Relaxed surfaces of AlSi2 (I41/amd)

Miller indices refer to the conventional cell with roughly a = 4.0 Å, c = 16.8 Å. A slab's termination, or an adsorbate's site, needn't be the most stable one. Unless it was free, the lattice is the bulk crystal's, which may come from another functional.

A (001) slab (8 Al and 16 Si atoms), relaxed in r2SCAN:
24
Lattice="5.3549 0 0 0 5.3549 0 0 0 32.2871" pbc="T T F"
Si 3.114 3.114 8.675
Si 4.919 4.919 8.675
Al 1.339 1.339 9.185
Si 4.016 1.339 9.975
Si 1.339 4.016 9.975
Al 2.609 0.068 11.618
Al 0.068 2.609 11.618
Si 4.016 4.016 13.114
Si 1.339 1.339 13.291
Si 2.713 2.713 14.521
Si 5.319 5.319 14.521
Al 4.016 1.339 16.144
Al 1.339 4.016 16.144
Si 2.642 0.036 17.766
Si 0.036 2.642 17.766
Si 4.016 4.016 18.997
Si 1.339 1.339 19.173
Al 2.746 2.746 20.669
Al 5.287 5.287 20.669
Si 4.016 1.339 22.312
Si 1.339 4.016 22.312
Al 4.016 4.016 23.102
Si 2.241 0.436 23.612
Si 0.436 2.241 23.612
